Relaxed surfaces of VNb15SiMn15 (R3m)

Miller indices refer to the conventional cell with roughly a = 8.6 Å, c = 21.1 Å. A slab's termination, or an adsorbate's site, needn't be the most stable one. Unless it was free, the lattice is the bulk crystal's, which may come from another functional.

A (11-20) slab (45 Mn, 45 Nb, 3 Si and 3 V atoms), relaxed in r2SCAN with the first 32 atoms held:
96
Lattice="8.6108 0 0 -0.0229 12.1855 0 0 0 25.6084" pbc="T T F"
Nb 6.451 3.038 11.741
Nb 2.15 3.07 11.721
Mn -0.005 4.571 11.75
Mn 4.297 4.587 11.727
Nb 2.165 6.101 11.739
Mn 4.314 7.596 11.701
Mn 8.591 7.619 11.742
Nb 2.116 12.153 11.719
Nb 6.482 0.008 11.765
Mn 0.02 1.503 11.802
Mn 4.297 1.526 11.761
Nb 6.433 6.06 11.784
Nb 2.134 9.131 11.763
Nb 6.444 9.163 11.782
Mn -0.02 10.68 11.777
Mn 4.289 10.663 11.754
Si 2.063 1.462 13.907
Mn 6.48 1.505 13.907
Nb 4.319 3.06 13.907
Nb 8.559 3.06 13.907
Mn 2.148 4.559 13.907
Mn 6.443 4.565 13.907
Nb 0.008 6.107 13.907
Nb 4.282 6.1 13.907
Mn 2.148 7.623 13.907
Mn 6.445 7.62 13.907
Nb 4.284 9.136 13.907
Nb -0.006 9.165 13.907
Mn 2.104 10.714 13.907
Mn 6.473 10.687 13.907
V 8.522 12.139 13.907
Nb 4.316 12.166 13.907
Nb 6.456 0.014 7.388
Nb 6.446 3.023 7.396
Nb 2.158 3.056 7.401
Nb 6.422 6.023 7.353
Nb 2.18 6.091 7.438
Nb 2.132 9.139 7.416
Nb 6.429 9.183 7.371
Nb 2.132 12.172 7.396
Mn 4.321 1.532 7.631
Mn 8.595 1.524 7.625
Mn 0.017 4.546 7.639
Mn -0.004 10.667 7.628
Mn 4.265 10.668 7.633
Mn 4.284 4.612 7.687
Mn 8.478 7.615 7.715
Mn 4.413 7.539 7.785
Si 6.381 7.545 9.5
Nb 4.314 0.011 9.566
Nb 8.605 0.006 9.562
Mn 2.153 1.529 9.578
Mn 6.459 1.533 9.607
Nb -0.005 3.045 9.561
Nb 4.307 3.071 9.573
Mn 2.176 4.597 9.583
Mn 6.427 4.618 9.585
Nb 0.012 6.069 9.585
V 4.261 6.056 9.569
Mn 2.162 7.596 9.585
Nb 4.261 9.148 9.597
Nb -0.012 9.151 9.586
Mn 2.128 10.655 9.582
Mn 6.437 10.658 9.586
Mn 0.025 1.5 16.004
Mn 8.587 10.677 16.044
Nb 6.481 -0.001 16.077
Mn 4.297 1.523 16.054
Nb 2.154 3.065 16.111
Nb 6.454 3.055 16.108
Mn 0.002 4.565 16.084
Mn 4.298 4.583 16.074
Nb 2.143 6.097 16.07
Nb 6.455 6.092 16.059
Mn 4.325 7.607 16.102
Mn 8.576 7.625 16.092
Nb 2.131 9.142 16.088
Nb 6.442 9.131 16.084
Mn 4.286 10.658 16.075
Nb 2.115 12.152 16.112
Mn 2.151 1.535 18.03
Mn 6.474 1.542 18.006
Mn 2.205 4.583 18.038
Mn 2.162 7.589 18.007
Mn 6.444 10.644 18.038
Mn 2.113 10.665 18.043
Mn 6.422 4.711 18.058
V 4.229 6.061 18.051
Nb 0.055 6.079 18.229
Nb 4.258 9.106 18.233
Nb 8.575 9.131 18.234
Nb 0.008 3.046 18.265
Nb 4.306 3.091 18.27
Nb 4.292 12.184 18.253
Nb 8.585 12.176 18.268
Si 6.367 7.42 18.475

A (10-14) slab (45 Mn, 45 Nb, 3 Si and 3 V atoms), relaxed in r2SCAN with the first 32 atoms held:
96
Lattice="8.6222 0 0 0 12.1856 0 0 0 25.6641" pbc="T T F"
Si 4.311 7.542 11.695
Mn 0 1.493 11.807
Mn 4.311 1.518 11.792
Nb 2.166 3.026 11.781
Nb 6.456 3.026 11.781
Mn 0 4.553 11.776
Mn 4.311 4.609 11.754
Nb 2.123 6.048 11.769
Nb 6.499 6.048 11.769
Mn 0 7.608 11.784
Nb 2.125 9.151 11.785
Nb 6.497 9.151 11.785
Mn 4.311 10.64 11.786
Mn 0 10.675 11.817
Nb 2.143 12.181 11.806
Nb 6.48 12.181 11.806
Nb 0 3.044 13.889
Nb 4.311 3.027 13.931
Mn 2.158 4.554 13.938
Mn 6.465 4.554 13.938
Mn 2.165 7.602 13.929
Mn 6.457 7.602 13.929
Nb 0 9.149 13.946
Mn 2.13 10.664 13.935
Mn 6.492 10.664 13.935
V 0 12.123 13.869
Nb 4.311 12.176 13.923
Mn 2.105 1.487 13.957
Mn 6.517 1.487 13.957
Nb 0 6.091 13.955
Nb 4.311 6.057 13.969
Nb 4.311 9.137 13.954
Si 0 1.546 7.224
Nb 2.16 9.139 7.432
Nb 6.462 9.139 7.432
Nb 2.217 3.056 7.467
Nb 6.406 3.056 7.467
Nb 2.181 6.09 7.456
Nb 6.441 6.09 7.456
Nb 2.2 12.169 7.46
Nb 6.422 12.169 7.46
Mn 0 10.705 7.646
Mn 4.311 1.522 7.704
Mn 0 4.485 7.653
Mn 4.311 4.659 7.727
Mn 0 7.616 7.693
Mn 4.311 7.552 7.718
Mn 4.311 10.632 7.655
V 4.311 6.044 9.539
Mn 2.128 1.521 9.604
Mn 6.494 1.521 9.604
Nb 0 3.037 9.616
Nb 4.311 3.068 9.634
Mn 2.181 4.577 9.622
Mn 6.441 4.577 9.622
Nb 0 6.078 9.588
Nb 0 9.132 9.594
Nb 4.311 9.143 9.579
Mn 2.158 10.656 9.623
Mn 6.465 10.656 9.623
Nb 0 12.182 9.619
Nb 4.311 12.18 9.629
Mn 2.207 7.584 9.656
Mn 6.415 7.584 9.656
Si 0 1.467 16.132
Mn 4.311 1.506 16.104
Nb 2.175 3.053 16.105
Nb 6.447 3.053 16.105
Mn 0 4.537 16.122
Mn 4.311 4.565 16.111
Nb 2.145 6.084 16.127
Nb 6.477 6.084 16.127
Mn 0 7.611 16.095
Mn 4.311 7.587 16.117
Nb 2.152 9.115 16.126
Nb 6.47 9.115 16.126
Mn 4.311 10.641 16.098
Mn 0 10.687 16.078
Nb 2.169 12.136 16.082
Nb 6.454 12.136 16.082
Mn 2.029 1.507 17.966
Mn 6.593 1.507 17.966
Mn 2.218 4.6 18.063
Mn 6.405 4.6 18.063
V 4.311 6.039 18.085
Mn 2.144 7.566 18.064
Mn 6.478 7.566 18.064
Mn 2.184 10.623 18.051
Mn 6.438 10.623 18.051
Nb 0 3.073 18.323
Nb 4.311 3.075 18.283
Nb 0 6.096 18.293
Nb 0 9.106 18.296
Nb 4.311 9.088 18.284
Nb 0 12.117 18.328
Nb 4.311 12.164 18.267

A (0001) slab (30 Mn, 30 Nb, 2 Si and 2 V atoms), relaxed in r2SCAN with the first 32 atoms held:
64
Lattice="8.6222 0 0 -4.3111 7.467 0 0 0 29.6086" pbc="T T F"
Mn 2.13 1.23 11.796
Mn 6.492 1.23 11.796
Mn 0 4.978 11.798
Mn 4.311 5.007 11.796
V 0 0 12.583
Nb -2.145 3.74 12.659
Nb 2.145 3.74 12.659
Nb 0 7.455 12.659
Mn 0 2.431 13.549
Mn 4.311 2.489 13.534
Mn -2.206 6.252 13.549
Mn 2.206 6.252 13.549
Nb 2.188 1.263 14.391
Nb 6.434 1.263 14.391
Nb 4.311 4.94 14.391
Nb 0 4.978 14.416
Si 0 0 15.193
Mn -2.154 3.735 15.302
Mn 2.154 3.735 15.302
Mn 0 7.465 15.302
Nb 0 2.524 16.194
Nb 4.311 2.489 16.202
Nb -2.125 6.205 16.194
Nb 2.125 6.205 16.194
Mn 2.146 1.239 17.052
Mn 6.476 1.239 17.052
Mn 0 4.978 17.098
Mn 4.311 4.989 17.052
Nb 0 0 17.957
Nb -2.143 3.741 17.958
Nb 2.143 3.741 17.958
Nb 0 7.452 17.958
Nb 0 0 7.631
Mn 0 2.231 8.561
Mn -2.379 6.352 8.561
Mn 2.379 6.352 8.561
Nb 2.225 1.285 9.129
Nb 6.397 1.285 9.129
Nb 4.311 4.897 9.129
Nb 0 4.978 9.187
Mn -2.132 3.747 10.091
Mn 2.132 3.747 10.091
Mn 0 7.44 10.091
Mn 0 0 10.16
Nb 0 2.449 10.9
Nb 4.311 2.489 10.853
Nb -2.19 6.243 10.9
Nb 2.19 6.243 10.9
Mn 0 2.459 18.835
Mn 4.311 2.489 18.751
Mn -2.181 6.237 18.835
Mn 2.181 6.237 18.835
V 0 4.978 19.568
Nb 2.248 1.298 19.786
Nb 6.375 1.298 19.786
Nb 4.311 4.872 19.786
Mn 0 0 20.399
Mn -1.922 3.868 20.397
Mn 1.922 3.868 20.397
Mn 0 7.198 20.397
Nb 0 2.414 21.302
Nb -2.221 6.26 21.302
Nb 2.221 6.26 21.302
Si 0 4.978 22.029

A (10-11) slab (30 Mn, 30 Nb, 2 Si and 2 V atoms), relaxed in r2SCAN with the first 24 atoms held:
64
Lattice="8.6108 0 0 -4.294 7.4637 0 0 0 27.982" pbc="T T F"
Mn 2.189 1.282 11.825
Mn 6.432 1.26 11.809
Mn 4.297 4.926 11.825
Mn 0.02 4.969 11.804
V 4.383 2.445 12.648
Nb -0.022 2.468 12.664
Nb -2.134 6.215 12.661
Nb 2.167 6.253 12.664
Mn 4.314 0.024 13.544
Si 2.254 3.677 13.519
Mn 6.447 3.712 13.544
Mn -4.289 7.461 13.554
Nb 2.177 1.193 14.442
Nb 6.446 1.252 14.428
Nb -0.002 4.981 14.442
Nb 4.369 4.981 14.442
Mn 0.02 2.489 15.308
Mn 4.297 2.495 15.261
Mn -2.126 6.21 15.312
Mn 2.169 6.205 15.308
Nb 8.602 0.005 16.202
Nb -2.134 3.712 16.198
Nb 2.167 3.727 16.233
Nb 0.035 7.463 16.198
Nb -0.006 2.483 7.558
Nb 4.323 2.48 7.556
Nb -2.14 6.218 7.556
Nb 2.161 6.231 7.558
Mn 4.308 0.003 8.383
Mn 2.162 3.73 8.377
Mn 6.462 3.728 8.383
Mn -4.292 7.462 8.377
Nb 2.159 1.238 9.077
Nb 6.462 1.243 9.093
Nb 0.004 4.978 9.086
Nb 4.321 4.975 9.077
Mn 0 2.483 9.991
Mn 4.318 2.483 10.019
Mn -2.142 6.219 10.013
Mn 2.165 6.225 9.991
Nb 2.179 3.72 10.846
Nb 4.303 0.02 10.908
Nb 6.445 3.724 10.908
Nb -4.286 7.459 10.891
Mn 0.015 4.972 17.018
Mn 2.168 1.239 17.11
Mn 6.477 1.234 17.114
Mn 4.324 4.967 17.11
Nb -2.141 6.219 17.878
Nb 0.001 2.497 18.041
Nb 4.364 2.456 18.015
Nb 2.153 6.218 18.041
Mn 2.238 3.686 18.794
Mn -4.24 7.432 18.8
Mn -2.15 3.794 18.863
Mn -0.044 7.435 18.863
V -0.006 4.984 19.449
Nb 2.16 1.287 19.723
Nb 4.278 4.95 19.723
Nb 6.505 1.218 19.764
Mn 4.594 2.323 20.309
Mn 0.335 3.092 20.317
Mn 1.803 5.631 20.317
Si -2.07 6.178 20.479

A (10-17) slab (60 Mn, 60 Nb, 4 Si and 4 V atoms), relaxed in r2SCAN with the first 52 atoms held:
128
Lattice="8.6222 0 0 -4.3111 18.7864 0 0 0 26.5985" pbc="T T F"
Mn -2.154 9.384 11.225
Mn 2.154 9.384 11.225
Mn 0 18.782 11.232
Mn 4.311 18.754 11.242
Nb 2.166 1.466 11.567
Nb 6.456 1.466 11.567
Nb 0 10.84 11.599
Nb 4.311 10.876 11.593
Mn 0 2.953 11.912
Mn 4.311 3.013 11.904
Mn -2.146 12.353 11.915
Mn 2.146 12.353 11.915
Nb 2.123 4.41 12.248
Nb 6.499 4.41 12.248
Nb 0 13.841 12.29
Nb 4.311 13.855 12.285
Si 4.311 5.882 12.519
Mn 0 5.925 12.62
Mn -2.181 15.332 12.622
Mn 2.181 15.332 12.622
V 4.311 16.767 12.892
Nb 2.125 7.427 12.975
Nb 6.497 7.427 12.975
Nb 0 16.807 12.957
Mn 4.311 8.875 13.317
Mn -2.206 18.255 13.333
Mn 2.206 18.255 13.333
Mn 0 8.903 13.355
Nb 0 1 13.623
Nb 4.311 0.974 13.66
Nb -2.143 10.371 13.69
Nb 2.143 10.371 13.69
Mn 2.158 2.459 14.017
Mn 6.465 2.459 14.017
Mn 0 11.829 14.034
Mn 4.311 11.856 14.025
Nb 4.311 3.915 14.391
Nb 0 3.951 14.386
Nb -2.166 13.327 14.36
Nb 2.166 13.327 14.36
Mn 2.165 5.428 14.707
Mn 6.457 5.428 14.707
Mn 0 14.814 14.705
Mn 4.311 14.874 14.697
Nb -2.123 16.271 15.041
Nb 2.123 16.271 15.041
Nb 0 6.93 15.078
Nb 4.311 6.916 15.083
Si 4.311 17.743 15.312
Mn 2.13 8.407 15.414
Mn 6.492 8.407 15.414
Mn 0 17.786 15.412
Nb 2.139 2.557 7.565
Nb 6.482 2.557 7.565
Mn 0 3.925 7.968
Mn 4.311 4.001 8.035
Nb 2.171 5.505 8.083
Nb 6.451 5.505 8.083
Nb 4.311 14.847 8.292
Mn 4.311 6.836 8.653
Mn 0 6.925 8.66
Nb 2.165 8.443 8.744
Nb 6.457 8.443 8.744
Mn -2.398 16.332 8.717
Mn 2.398 16.332 8.717
Nb 4.312 17.836 8.739
Nb 0 17.866 8.861
Mn 2.181 0.567 9.212
Mn 6.441 0.567 9.212
Mn 4.311 9.826 9.301
Mn 0 9.965 9.318
Nb 4.311 1.991 9.447
Nb 0 1.959 9.454
Nb -2.254 11.352 9.466
Nb 2.254 11.352 9.466
Si 0 12.679 9.53
Mn 2.172 3.489 9.811
Mn 6.45 3.489 9.811
Mn 4.311 12.932 9.95
V 4.311 4.912 10.079
Nb -2.069 14.317 10.106
Nb 2.069 14.317 10.106
Nb 0 4.956 10.161
Mn 0 15.887 10.548
Mn 2.213 6.4 10.555
Mn 6.409 6.4 10.555
Mn 4.311 15.812 10.625
Nb 0 7.917 10.843
Nb 4.311 7.93 10.842
Nb -2.203 17.279 10.874
Nb 2.203 17.279 10.874
V 0 9.822 15.651
Nb 2.174 0.492 15.769
Nb 6.449 0.491 15.769
Nb 4.311 9.874 15.756
Mn 0 1.948 16.129
Mn 4.311 1.941 16.117
Mn -2.067 11.289 16.126
Mn 2.067 11.289 16.126
Nb 2.175 3.455 16.475
Nb 6.448 3.455 16.475
Nb 4.311 12.822 16.476
Nb 0 12.868 16.496
Mn -2.157 14.343 16.609
Mn 2.157 14.343 16.609
Mn 0 4.891 16.752
Mn 4.311 4.939 16.753
Nb 0 15.836 17.179
Nb 4.311 15.752 17.189
Mn -2.238 17.342 17.232
Mn 2.238 17.342 17.232
Nb 2.063 6.396 17.266
Nb 6.559 6.396 17.266
Mn 0 8.107 17.258
Mn 4.311 7.782 17.385
Nb 2.21 9.298 17.803
Nb 6.412 9.298 17.803
Nb 4.311 0.018 17.887
Mn 4.311 10.59 17.89
Nb 4.311 18.777 17.91
Mn 2.123 1.526 18.031
Mn 6.499 1.526 18.031
Si 0 10.705 17.953
V 4.311 2.965 18.407
Nb 0 2.889 18.471
Mn 2.476 4.327 18.664
Mn 6.146 4.327 18.665
Nb 4.311 5.836 19.073

A (20-25) slab (60 Mn, 60 Nb, 4 Si and 4 V atoms), relaxed in r2SCAN with the first 45 atoms held:
128
Lattice="8.6222 0 0 -4.3111 18.7707 0 0 0 25.9717" pbc="T T F"
Nb 2.186 7.398 11.235
Nb 6.436 7.398 11.235
Nb 0 16.748 11.275
Nb 4.311 16.777 11.253
Si 0 5.811 11.516
Mn 4.311 5.895 11.587
Mn -2.154 15.278 11.59
Mn 2.154 15.278 11.59
Nb 2.188 4.374 11.93
Nb 6.434 4.374 11.93
Nb 0 13.79 11.933
Nb 4.311 13.797 11.888
Mn 0 2.97 12.246
Mn 4.311 2.92 12.28
Mn -2.206 12.297 12.312
Mn 2.206 12.297 12.312
Nb 2.145 1.435 12.636
Nb 6.478 1.435 12.636
Nb 0 10.833 12.622
V 4.311 10.768 12.581
Mn 2.181 9.363 12.98
Mn 6.442 9.363 12.98
Mn 0 18.72 13.012
Mn 4.311 18.74 12.992
Nb 0 7.881 13.349
Nb 4.311 7.891 13.338
Nb -2.143 17.262 13.355
Nb 2.143 17.262 13.355
Mn 2.146 6.382 13.677
Mn 6.476 6.382 13.677
Mn 0 15.798 13.711
Mn 4.311 15.757 13.689
Nb 4.311 4.916 14.048
Nb -2.125 14.308 14.03
Nb 2.125 14.308 14.03
Nb 0 4.887 14.07
Si 4.311 12.721 14.311
Mn 2.154 3.417 14.385
Mn 6.469 3.417 14.385
Mn 0 12.805 14.382
Nb 0 1.929 14.728
Nb 4.311 1.936 14.683
Nb -2.123 11.284 14.725
Nb 2.123 11.284 14.725
Mn 4.311 9.88 15.041
Mn 2.256 13.997 7.716
Mn 0.018 4.534 7.843
Nb -0.041 12.76 7.845
Nb 4.344 12.762 7.847
Nb 2.202 3.379 7.873
Nb 6.425 3.39 7.875
Mn -0.002 2.008 8.327
Mn 4.311 1.954 8.332
Mn 2.112 11.333 8.3
Mn -2.124 11.372 8.324
Nb 2.106 0.464 8.441
Nb 6.517 0.474 8.445
Nb 0.005 9.842 8.401
Nb 4.306 9.801 8.415
Si -0.003 17.673 8.591
Mn 2.211 8.382 8.99
Mn 6.418 8.396 8.994
Mn 4.315 17.775 9.014
Nb 4.313 6.848 9.079
Nb -0.001 6.902 9.066
Nb -2.21 16.231 9.117
Nb 2.203 16.252 9.105
Mn -0.012 14.805 9.526
Mn 4.322 14.766 9.541
Mn 2.079 5.365 9.614
Mn 6.548 5.363 9.611
V 0.004 3.833 9.811
Nb 4.311 3.954 9.8
Nb -2.15 13.34 9.793
Nb 2.155 13.281 9.851
Mn 2.134 2.425 10.18
Mn 6.49 2.432 10.176
Mn 0.001 11.816 10.193
Mn 4.307 11.78 10.196
Nb 4.313 0.946 10.54
Nb 0.001 0.955 10.55
Nb -2.17 10.348 10.534
Nb 2.168 10.323 10.542
Mn -0.003 8.844 10.894
Mn 4.313 8.88 10.915
Mn -2.12 18.228 10.866
Mn 2.124 18.244 10.88
Mn 6.391 0.448 15.112
Mn 2.227 0.454 15.118
Mn 0.005 9.835 15.075
Nb 4.31 17.739 15.429
V -0.003 17.757 15.412
Nb 2.185 8.352 15.452
Nb 6.446 8.361 15.452
Mn 0.001 6.92 15.778
Mn 4.322 6.878 15.771
Mn -2.144 16.305 15.775
Mn 2.14 16.307 15.775
Nb 0.001 14.852 16.102
Nb 2.138 5.382 16.204
Nb 6.484 5.394 16.154
Nb 4.308 14.747 16.171
Mn 0.018 3.909 16.418
Mn 4.291 3.935 16.377
Mn -2.177 13.315 16.391
Mn 2.173 13.318 16.398
Mn -0.009 0.953 16.932
Nb 6.468 2.448 16.868
Nb 2.126 2.468 16.853
Nb 0.006 11.843 16.889
Nb 4.318 11.792 16.905
Mn -2.151 10.286 16.989
Mn 2.165 10.305 16.98
Si 4.297 0.909 17.265
Nb 0.015 8.855 17.517
Nb -2.193 18.235 17.518
Nb 2.185 18.237 17.509
Nb 4.324 8.873 17.605
Mn 4.313 16.682 17.64
Mn -0.007 16.871 17.581
Mn 6.382 7.317 17.685
Mn 2.305 7.364 17.663
V -0.009 5.919 18.05
Nb 4.289 5.913 18.081
Nb -2.201 15.332 18.113
Nb 2.197 15.33 18.122
Mn 0.024 14.258 18.258
Mn 7.182 4.764 18.384

A (21-31) slab (60 Mn, 60 Nb, 4 Si and 4 V atoms), relaxed in r2SCAN with the first 44 atoms held:
128
Lattice="8.6108 0 0 4.2711 18.7798 0 0 0 25.986" pbc="T T F"
Si 2.063 1.423 11.233
Mn 6.48 1.465 11.243
Mn 4.289 10.873 11.249
Mn 8.591 10.884 11.275
Nb 4.319 2.978 11.6
Nb 8.559 2.978 11.6
Nb 10.727 12.331 11.557
Nb 6.459 12.36 11.611
Mn 2.148 4.437 11.944
Mn 6.443 4.443 11.945
Mn 4.274 13.838 11.956
Mn 8.608 13.806 11.991
Nb 4.282 5.937 12.298
Nb 8.619 5.944 12.299
Nb 6.428 15.314 12.284
Nb 10.738 15.35 12.272
Mn 2.148 7.419 12.647
Mn 6.445 7.416 12.647
Mn 4.274 16.825 12.625
Mn 8.583 16.804 12.644
Nb 4.284 8.892 12.995
Nb 8.605 8.92 13.001
Nb 6.41 18.246 13.02
Nb 10.753 18.296 12.985
Mn 4.297 0.992 13.336
Mn 8.63 0.98 13.291
Mn 6.473 10.402 13.351
Mn 10.715 10.428 13.357
Nb 2.15 2.486 13.73
Nb 6.451 2.459 13.703
Nb 4.316 11.841 13.69
V 8.522 11.814 13.684
Mn 8.605 3.953 14.046
Mn 6.457 13.325 14.04
Si 10.651 13.283 14.03
Mn 4.297 3.964 14.073
Nb 2.165 5.44 14.408
Nb 6.433 5.411 14.355
Nb 4.296 14.838 14.397
Nb 8.536 14.838 14.397
Mn 6.42 16.303 14.743
Mn 10.736 16.297 14.741
Mn 4.314 6.887 14.788
Mn 8.591 6.918 14.753
Nb 6.437 13.429 7.55
Nb 10.744 13.408 7.573
Mn 2.84 5.693 7.961
Mn 6.295 5.936 7.99
Mn 4.306 14.805 7.976
Mn 8.565 14.79 7.967
Nb 6.424 16.349 8.071
Nb 10.747 16.368 8.087
Nb 8.642 6.962 8.216
Si 6.424 8.419 8.179
V 4.249 7.078 8.382
Mn 8.589 17.734 8.644
Nb 2.127 0.481 8.737
Mn 2.132 8.423 8.663
Nb 8.641 9.917 8.738
Mn 4.273 17.798 8.711
Nb 6.493 0.52 8.808
Nb 4.244 9.948 8.768
Mn 6.442 11.382 9.216
Mn 10.739 11.429 9.219
Mn 4.236 1.937 9.41
Nb 2.15 3.509 9.442
Nb 6.426 3.49 9.421
Mn 8.697 1.847 9.47
Nb 4.299 12.836 9.459
Nb 8.575 12.82 9.451
Mn 6.438 14.34 9.847
Mn 10.741 14.357 9.819
Mn 4.319 4.93 9.907
Mn 8.595 4.971 9.901
Nb 2.162 6.418 10.169
Nb 6.443 6.465 10.193
Nb 4.287 15.844 10.194
Nb 8.58 15.818 10.178
Mn 8.581 7.948 10.509
Mn 4.3 7.977 10.592
Mn 10.762 17.33 10.55
Mn 6.403 17.365 10.569
Nb 6.449 9.414 10.88
Nb 10.74 9.403 10.887
Nb 8.603 18.77 10.893
V 12.835 18.754 10.876
Nb 2.131 8.382 15.116
Nb 6.44 8.37 15.092
Nb 4.264 17.764 15.125
Nb 8.591 17.789 15.133
Mn 8.59 9.886 15.415
Mn 2.158 0.458 15.484
Mn 6.459 0.48 15.451
Mn 4.285 9.862 15.451
Nb 8.599 1.945 15.795
Nb 4.309 2.021 15.825
Nb 6.459 11.346 15.789
Nb 10.724 11.312 15.815
Mn 2.13 3.438 16.12
Mn 6.46 3.508 16.148
Mn 8.607 12.816 16.093
Mn 4.278 12.817 16.15
V 4.248 4.871 16.406
Nb 8.651 4.897 16.516
Nb 6.433 14.331 16.541
Nb 10.735 14.352 16.539
Mn 2.143 6.41 16.668
Mn 4.278 15.733 16.777
Mn 8.575 15.75 16.771
Si 6.368 6.182 17.012
Nb 4.262 7.823 17.187
Nb 8.57 7.853 17.189
Mn 6.456 9.368 17.344
Nb 6.42 17.248 17.263
Nb 10.745 17.256 17.279
Mn 12.867 18.747 17.344
Mn 8.609 18.763 17.342
Mn 10.727 9.396 17.365
Nb 2.181 1.423 17.812
Nb 6.422 1.424 17.837
Mn 4.194 3.335 17.796
Nb 4.291 10.777 17.9
Nb 8.584 10.772 17.913
Mn 8.572 2.626 17.961
Mn 6.46 12.344 17.989
Mn 10.735 12.363 18.01
Nb 4.269 13.741 18.417
Nb 8.602 13.734 18.41
